Relaxed structures: P-6m2 MoC(10-11) on Pnma Sb2S3(100)

8 cells of MoC(10-11) on 2 of Sb2S3(100), with [10-1-2] along [010]; the film is strained by +1.5% and −3.6% in the plane and +0.4% along its normal. The learned potential PET-MAD placed the film on the substrate, for up to three pairs of terminations. DFT then relaxed up to 6 Å on each side of the interface, with the rest of the substrate held and the rest of the film rigid, and the same atoms of each slab alone.

The interface (56 C, 56 Mo, 48 S and 32 Sb atoms), relaxed in r2SCAN+rVV10:
192
Lattice="7.6777 0 0 0 11.2201 0 0 0 50.4" pbc="T T F"
S 0.951 2.081 7.457
S 4.79 2.081 7.457
Sb 2.872 0.428 8.147
Sb 6.71 0.428 8.147
S 2.871 4.945 8.198
S 6.71 4.945 8.198
S 0.956 9.772 9.274
S 4.794 9.772 9.274
Sb 0.952 3.829 9.385
Sb 4.791 3.829 9.385
Sb 2.875 7.598 10.134
Sb 6.714 7.598 10.134
S 2.875 1.307 10.417
S 6.713 1.307 10.417
S 0.954 6.249 11.169
S 4.793 6.249 11.169
Sb 0.949 10.801 11.51
Sb 4.788 10.801 11.51
S 2.873 9.023 12.185
S 6.712 9.023 12.185
S 0.96 3.47 13.187
S 4.799 3.47 13.187
Sb 2.879 5.224 13.84
Sb 6.718 5.224 13.84
S 2.879 0.681 14.111
S 6.718 0.681 14.111
S 0.96 6.979 14.96
S 4.799 6.979 14.96
Sb 0.96 1.948 15.205
Sb 4.799 1.948 15.205
Sb 2.879 9.272 15.861
Sb 6.718 9.272 15.861
S 2.879 4.241 16.105
S 6.718 4.241 16.105
S 0.96 10.539 16.954
S 4.799 10.539 16.954
Sb 0.96 5.997 17.226
Sb 4.799 5.997 17.226
S 2.879 7.751 17.878
S 6.718 7.751 17.878
S 0.96 2.14 18.909
S 4.799 2.14 18.909
Sb 2.879 0.387 19.561
Sb 6.718 0.387 19.561
S 2.879 4.929 19.833
S 6.718 4.929 19.833
S 0.96 9.851 20.682
S 4.799 9.851 20.682
Sb 0.96 3.662 20.927
Sb 4.799 3.662 20.927
Sb 2.879 7.558 21.582
Sb 6.718 7.558 21.582
S 2.879 1.369 21.827
S 6.718 1.369 21.827
S 0.96 6.291 22.676
S 4.799 6.291 22.676
Sb 0.96 10.834 22.947
Sb 4.799 10.834 22.947
S 2.879 9.08 23.6
S 6.718 9.08 23.6
S 0.891 3.269 24.602
S 4.881 3.44 24.557
Sb 2.858 5.442 25.263
Sb 6.583 5.363 25.256
S 2.981 0.634 25.761
S 6.564 0.265 25.942
S 4.722 6.731 26.384
S 1.013 7.024 26.355
Sb 4.865 2.066 26.573
Sb 1.005 2.462 26.844
Sb 5.919 9.429 27.172
S 2.851 4.127 27.403
Sb 3.008 9.949 27.378
S 6.865 4.253 27.505
Sb 0.978 6.066 28.661
S 2.491 0.004 29.532
S 6.833 9.948 29.536
S 6.366 6.798 29.614
S 2.655 8.046 29.567
Sb 4.975 3.056 29.745
Mo 6.877 8.343 31.437
Mo 3.01 9.71 31.425
Mo 3.084 1.331 31.497
Mo 6.886 5.458 31.539
Mo 3.025 6.839 31.544
Mo 6.858 11.211 31.531
Mo 6.96 2.718 31.593
Mo 3.027 4.126 31.558
C 0.858 1.327 31.832
C 0.857 4.115 31.846
C 4.694 8.319 31.817
C 4.688 11.152 31.827
C 4.697 2.722 31.898
C 4.668 5.497 31.867
C 0.819 6.895 31.86
C 0.849 9.726 31.859
Mo 5.143 9.72 33.343
Mo 5.165 1.301 33.395
Mo 1.349 2.706 33.405
Mo 5.168 4.123 33.407
Mo 1.308 5.518 33.402
Mo 5.151 6.923 33.365
Mo 1.303 8.325 33.359
Mo 1.327 11.127 33.359
C 2.975 9.725 33.642
C 2.989 1.298 33.663
C 6.832 2.709 33.681
C 2.977 4.118 33.672
C 6.807 5.535 33.679
C 2.974 6.936 33.679
C 6.811 8.323 33.656
C 6.82 11.111 33.668
Mo 7.293 1.305 35.273
Mo 3.457 2.708 35.273
Mo 7.292 4.116 35.278
Mo 3.446 5.523 35.276
Mo 7.274 6.926 35.265
Mo 3.437 8.328 35.257
Mo 7.276 9.722 35.256
Mo 3.445 11.124 35.258
C 5.098 1.306 35.564
C 1.255 2.71 35.572
C 5.09 4.119 35.57
C 1.253 5.521 35.569
C 5.081 6.925 35.565
C 1.245 8.325 35.557
C 5.085 9.723 35.551
C 1.248 11.124 35.559
Mo 1.734 1.311 37.15
Mo 5.572 2.713 37.15
Mo 1.734 4.116 37.15
Mo 5.572 5.518 37.15
Mo 1.734 6.921 37.15
Mo 5.572 8.323 37.15
Mo 1.734 9.726 37.15
Mo 5.572 11.128 37.15
C 7.214 1.312 37.456
C 3.376 2.714 37.456
C 7.214 4.117 37.456
C 3.376 5.519 37.456
C 7.214 6.922 37.456
C 3.376 8.324 37.456
C 7.214 9.727 37.456
C 3.376 11.129 37.456
Mo 3.846 1.311 39.026
Mo 0.007 2.713 39.026
Mo 3.846 4.116 39.026
Mo 0.007 5.518 39.026
Mo 3.846 6.921 39.026
Mo 0.007 8.323 39.026
Mo 3.846 9.726 39.026
Mo 0.007 11.128 39.026
C 1.63 1.309 39.323
C 5.468 2.712 39.323
C 1.63 4.114 39.323
C 5.468 5.517 39.323
C 1.63 6.919 39.323
C 5.468 8.322 39.323
C 1.63 9.724 39.323
C 5.468 11.127 39.323
Mo 5.963 1.31 40.92
Mo 2.124 2.713 40.92
Mo 5.963 4.115 40.92
Mo 2.124 5.518 40.92
Mo 5.963 6.92 40.92
Mo 2.124 8.323 40.92
Mo 5.963 9.725 40.92
Mo 2.124 11.128 40.92
C 3.766 1.309 41.192
C 7.604 2.711 41.192
C 3.766 4.114 41.192
C 7.604 5.516 41.192
C 3.766 6.919 41.192
C 7.604 8.321 41.192
C 3.766 9.724 41.192
C 7.604 11.126 41.192
Mo 0.45 1.311 42.754
Mo 4.289 2.714 42.754
Mo 0.45 4.116 42.754
Mo 4.289 5.519 42.754
Mo 0.45 6.921 42.754
Mo 4.289 8.324 42.754
Mo 0.45 9.726 42.754
Mo 4.289 11.129 42.754
C 5.862 1.311 43.009
C 2.023 2.714 43.009
C 5.862 4.116 43.009
C 2.023 5.519 43.009
C 5.862 6.921 43.009
C 2.023 8.324 43.009
C 5.862 9.726 43.009
C 2.023 11.129 43.009

The strained slab of P-6m2 MoC(10-11) alone (56 C and 56 Mo atoms), relaxed in r2SCAN+rVV10:
112
Lattice="7.6777 0 0 0 11.2201 0 0 0 25.6" pbc="T T F"
Mo 3.045 1.292 7.055
Mo 6.884 2.694 7.055
Mo 3.045 4.097 7.055
Mo 6.884 5.499 7.055
Mo 3.045 6.902 7.055
Mo 6.884 8.304 7.055
Mo 3.045 9.707 7.055
Mo 6.884 11.109 7.055
C 0.812 1.292 7.3
C 4.651 2.694 7.3
C 0.812 4.097 7.3
C 4.651 5.499 7.3
C 0.812 6.902 7.3
C 4.651 8.304 7.3
C 0.812 9.707 7.3
C 4.651 11.109 7.3
Mo 5.151 1.292 8.873
Mo 1.312 2.694 8.873
Mo 5.151 4.097 8.873
Mo 1.312 5.499 8.873
Mo 5.151 6.902 8.873
Mo 1.312 8.304 8.873
Mo 5.151 9.707 8.873
Mo 1.312 11.109 8.873
C 2.963 1.292 9.128
C 6.802 2.694 9.128
C 2.963 4.097 9.128
C 6.802 5.499 9.128
C 2.963 6.902 9.128
C 6.802 8.304 9.128
C 2.963 9.707 9.128
C 6.802 11.109 9.128
Mo 7.281 1.291 10.749
Mo 3.442 2.694 10.749
Mo 7.281 4.096 10.749
Mo 3.442 5.499 10.749
Mo 7.281 6.902 10.749
Mo 3.442 8.304 10.749
Mo 7.281 9.707 10.749
Mo 3.442 11.109 10.749
C 5.079 1.291 11.045
C 1.24 2.694 11.045
C 5.079 4.096 11.045
C 1.24 5.499 11.045
C 5.079 6.901 11.045
C 1.24 8.304 11.045
C 5.079 9.707 11.045
C 1.24 11.109 11.045
Mo 1.737 1.291 12.633
Mo 5.576 2.694 12.633
Mo 1.737 4.096 12.633
Mo 5.576 5.499 12.633
Mo 1.737 6.901 12.633
Mo 5.576 8.304 12.633
Mo 1.737 9.706 12.633
Mo 5.576 11.109 12.633
C 7.218 1.292 12.939
C 3.379 2.695 12.939
C 7.218 4.097 12.939
C 3.379 5.5 12.939
C 7.218 6.902 12.939
C 3.379 8.305 12.939
C 7.218 9.707 12.939
C 3.379 11.11 12.939
Mo 3.85 1.291 14.509
Mo 0.011 2.694 14.509
Mo 3.85 4.096 14.509
Mo 0.011 5.499 14.509
Mo 3.85 6.901 14.509
Mo 0.011 8.304 14.509
Mo 3.85 9.706 14.509
Mo 0.011 11.109 14.509
C 1.633 1.29 14.805
C 5.472 2.692 14.805
C 1.633 4.095 14.805
C 5.472 5.497 14.805
C 1.633 6.9 14.805
C 5.472 8.302 14.805
C 1.633 9.705 14.805
C 5.472 11.107 14.805
Mo 5.967 1.291 16.402
Mo 2.128 2.694 16.402
Mo 5.967 4.096 16.402
Mo 2.128 5.499 16.402
Mo 5.967 6.901 16.402
Mo 2.128 8.304 16.402
Mo 5.967 9.706 16.402
Mo 2.128 11.109 16.402
C 3.769 1.289 16.675
C 7.608 2.692 16.675
C 3.769 4.094 16.675
C 7.608 5.497 16.675
C 3.769 6.899 16.675
C 7.608 8.302 16.675
C 3.769 9.704 16.675
C 7.608 11.107 16.675
Mo 0.454 1.292 18.236
Mo 4.293 2.694 18.236
Mo 0.454 4.097 18.236
Mo 4.293 5.5 18.236
Mo 0.454 6.902 18.236
Mo 4.293 8.305 18.236
Mo 0.454 9.707 18.236
Mo 4.293 11.11 18.236
C 5.866 1.292 18.491
C 2.027 2.694 18.491
C 5.866 4.097 18.491
C 2.027 5.499 18.491
C 5.866 6.902 18.491
C 2.027 8.304 18.491
C 5.866 9.707 18.491
C 2.027 11.109 18.491
